Relaxed structures: Mg0.25Zn0.75O/Mg0.0625Zn0.9375O on GaN(0001)

Each layer is strained to the substrate's lattice, and an alloy is one quasirandom cell.

A superlattice of the two layers (Mg8O48Zn40), relaxed in r2SCAN:
96
Lattice="6.364 0 0 -3.182 5.5114 0 0 0 31.6686" pbc="T T T"
O 1.581 0.923 0.657
O 4.78 0.921 0.658
O -0.001 3.656 0.664
O 3.179 3.672 0.656
Mg -0.002 1.827 1.314
Zn 3.181 1.829 1.33
Zn -1.588 4.595 1.324
Zn 1.585 4.595 1.333
O 3.18 1.836 3.297
O -0.004 1.855 3.264
O -1.583 4.589 3.291
O 1.573 4.587 3.3
Zn 1.568 0.919 3.958
Zn 4.789 0.921 3.963
Mg -0.009 3.669 3.955
Zn 3.181 3.685 3.96
O 1.602 0.929 5.924
O 4.767 0.914 5.929
O 0.019 3.684 5.905
O 3.172 3.671 5.927
Zn -0.004 1.843 6.591
Mg 3.192 1.844 6.568
Zn -1.588 4.588 6.576
Mg 1.599 4.598 6.58
O 3.185 1.838 8.522
O -1.588 4.591 8.547
O 1.591 4.592 8.533
O 0 1.838 8.559
Zn 1.603 0.919 9.223
Zn 4.764 0.914 9.229
Zn 0.006 3.681 9.238
Zn 3.179 3.671 9.224
O 1.581 0.923 11.19
O 4.783 0.922 11.192
O 0.001 3.655 11.205
O 3.182 3.672 11.188
Mg 0.001 1.827 11.86
Zn 3.182 1.828 11.863
Zn -1.587 4.596 11.863
Zn 1.588 4.596 11.865
O 3.181 1.836 13.829
O -0.001 1.858 13.815
O -1.581 4.59 13.832
O 1.58 4.59 13.832
Zn 1.579 0.919 14.503
Zn 4.783 0.919 14.506
Mg 0 3.68 14.496
Zn 3.182 3.682 14.497
O 0 3.653 16.448
O 1.577 0.924 16.471
O 4.787 0.924 16.472
O 3.182 3.674 16.466
Mg 0 1.839 17.142
Zn 3.182 1.828 17.133
Zn -1.577 4.591 17.135
Zn 1.577 4.59 17.135
O 0 1.836 19.093
O 3.182 1.835 19.104
O -1.589 4.592 19.105
O 1.589 4.592 19.105
Zn 1.587 0.92 19.788
Zn 4.777 0.92 19.788
Zn 0 3.668 19.79
Zn 3.182 3.674 19.783
O 1.59 0.919 21.755
O 4.773 0.919 21.755
O 0 3.673 21.756
O 3.182 3.674 21.753
Zn 0 1.837 22.441
Zn 3.182 1.837 22.435
Zn -1.591 4.593 22.435
Zn 1.591 4.593 22.435
O 0 1.837 24.407
O 3.181 1.837 24.402
O -1.591 4.594 24.402
O 1.59 4.594 24.402
Zn 1.593 0.917 25.086
Zn 4.77 0.917 25.086
Zn -0.001 3.678 25.086
Zn 3.181 3.675 25.079
O 3.181 3.675 27.044
O 1.577 0.926 27.051
O 4.786 0.926 27.05
O -0.001 3.659 27.05
Mg -0.001 1.837 27.717
Zn 3.182 1.83 27.711
Zn -1.585 4.596 27.713
Zn 1.583 4.596 27.712
O -0.001 1.836 29.671
O 3.181 1.836 29.679
O -1.59 4.592 29.682
O 1.589 4.592 29.681
Zn 1.59 0.919 30.363
Zn 4.772 0.918 30.363
Zn 0 3.672 30.367
Zn 3.181 3.674 30.358

A superlattice of the two layers (Mg8O48Zn40), relaxed in r2SCAN:
96
Lattice="6.364 0 0 -3.182 5.5114 0 0 0 31.6686" pbc="T T T"
O -0.004 1.847 0.66
O 3.18 1.836 0.663
O -1.585 4.586 0.659
O 1.576 4.584 0.666
Zn 1.579 0.911 1.335
Zn 4.779 0.913 1.34
Mg -0.008 3.671 1.32
Zn 3.181 3.682 1.336
O 1.604 0.927 3.301
O 4.764 0.912 3.306
O 0.019 3.684 3.273
O 3.172 3.669 3.305
Mg 3.191 1.843 3.949
Zn -0.005 1.844 3.958
Zn -1.588 4.585 3.953
Mg 1.598 4.596 3.955
O -0.001 1.838 5.93
O 3.183 1.838 5.903
O -1.59 4.59 5.924
O 1.591 4.592 5.908
Zn 1.6 0.919 6.602
Zn 4.764 0.913 6.606
Zn 0.006 3.681 6.609
Zn 3.178 3.671 6.604
O 1.582 0.923 8.565
O 4.781 0.92 8.568
O 0.001 3.656 8.574
O 3.179 3.671 8.566
Mg -0.001 1.827 9.223
Zn 3.182 1.828 9.238
Zn -1.588 4.595 9.23
Zn 1.586 4.595 9.242
O 3.18 1.835 11.204
O -0.004 1.855 11.173
O -1.584 4.588 11.197
O 1.574 4.586 11.209
Zn 1.569 0.918 11.867
Zn 4.789 0.921 11.871
Mg -0.009 3.669 11.862
Zn 3.182 3.684 11.87
O 1.605 0.929 13.831
O 4.766 0.914 13.836
O 0.02 3.686 13.811
O 3.172 3.67 13.837
Zn -0.003 1.844 14.491
Mg 3.192 1.843 14.478
Zn -1.588 4.588 14.483
Mg 1.599 4.599 14.487
O 3.185 1.839 16.434
O 1.593 4.595 16.44
O 0.001 1.84 16.458
O -1.589 4.594 16.455
Zn 1.599 0.923 17.134
Zn 4.768 0.918 17.137
Zn 0.006 3.681 17.137
Zn 3.179 3.672 17.134
O 1.591 0.92 19.101
O 4.773 0.92 19.103
O 0.001 3.675 19.103
O 3.182 3.675 19.102
Zn 0 1.838 19.786
Zn 3.182 1.838 19.784
Zn -1.591 4.594 19.783
Zn 1.592 4.594 19.784
O -1.591 4.593 21.75
O 0 1.837 21.753
O 3.182 1.837 21.751
O 1.59 4.593 21.751
Zn 1.593 0.917 22.434
Zn 4.77 0.917 22.434
Zn -0.001 3.677 22.434
Zn 3.182 3.674 22.43
O 1.577 0.926 24.399
O 4.785 0.926 24.399
O -0.001 3.66 24.399
O 3.182 3.675 24.395
Mg -0.001 1.838 25.064
Zn 3.181 1.83 25.062
Zn -1.585 4.597 25.063
Zn 1.584 4.597 25.063
O -0.001 1.839 27.017
O 3.181 1.836 27.031
O -1.59 4.593 27.033
O 1.589 4.593 27.032
Zn 1.586 0.922 27.713
Zn 4.777 0.922 27.714
Zn 0 3.67 27.717
Zn 3.181 3.675 27.709
O 1.591 0.919 29.679
O 4.771 0.918 29.68
O -0.001 3.674 29.685
O 3.18 3.674 29.678
Zn -0.001 1.832 30.366
Zn 3.181 1.837 30.363
Zn -1.596 4.595 30.361
Zn 1.594 4.595 30.365
